Relaxed crystal structures

Zr5BC4 (I4/m), relaxed in r2SCAN:
{"group": "I4/m", "cell": {"a": 7.503, "c": 4.747}, "sites": [["Zr", "2b", 0, 0, 0.5], ["Zr", "8h", 0.3066, 0.104, 0], ["B", "2a", 0, 0, 0], ["C", "8h", 0.199, 0.4011, 0]]}

Zr2B2C (P63/mmc), relaxed in PBEsol:
{"group": "P6_3/mmc", "cell": {"a": 3.218, "c": 12.435}, "sites": [["Zr", "4f", "1/3", "2/3", 0.106], ["B", "2b", 0, 0, 0.25], ["B", "2d", "1/3", "2/3", 0.75], ["C", "2a", 0, 0, 0]]}

ScZr4B4C3 (P-3m1), relaxed in PBEsol:
{"group": "P-3m1", "cell": {"a": 3.235, "c": 15.087}, "sites": [["Sc", "1a", 0, 0, 0], ["Zr", "2d", "1/3", "2/3", 0.1734], ["Zr", "2d", "1/3", "2/3", 0.4128], ["B", "2c", 0, 0, 0.293], ["B", "2d", "1/3", "2/3", 0.7027], ["C", "2d", "1/3", "2/3", 0.9078], ["C", "1b", 0, 0, 0.5]]}

ScZr4B4C3 (P-3m1), relaxed in r2SCAN:
{"group": "P-3m1", "cell": {"a": 3.257, "c": 15.272}, "sites": [["Sc", "1a", 0, 0, 0], ["Zr", "2d", "1/3", "2/3", 0.1726], ["Zr", "2d", "1/3", "2/3", 0.4133], ["B", "2c", 0, 0, 0.2929], ["B", "2d", "1/3", "2/3", 0.7021], ["C", "2d", "1/3", "2/3", 0.9074], ["C", "1b", 0, 0, 0.5]]}

ScZr4B4C3 (P3m1), relaxed in r2SCAN:
{"group": "P3m1", "cell": {"a": 3.255, "c": 15.267}, "sites": [["Zr", "1a", 0, 0, 0], ["B", "1b", "1/3", "2/3", 0.1144], ["B", "1c", "2/3", "1/3", 0.1132], ["Sc", "1a", 0, 0, 0.2368], ["C", "1c", "2/3", "1/3", 0.3195], ["Zr", "1b", "1/3", "2/3", 0.4096], ["C", "1a", 0, 0, 0.4996], ["Zr", "1c", "2/3", "1/3", 0.5885], ["C", "1b", "1/3", "2/3", 0.6805], ["Zr", "1a", 0, 0, 0.7657], ["B", "1b", "1/3", "2/3", 0.8877], ["B", "1c", "2/3", "1/3", 0.8841]]}
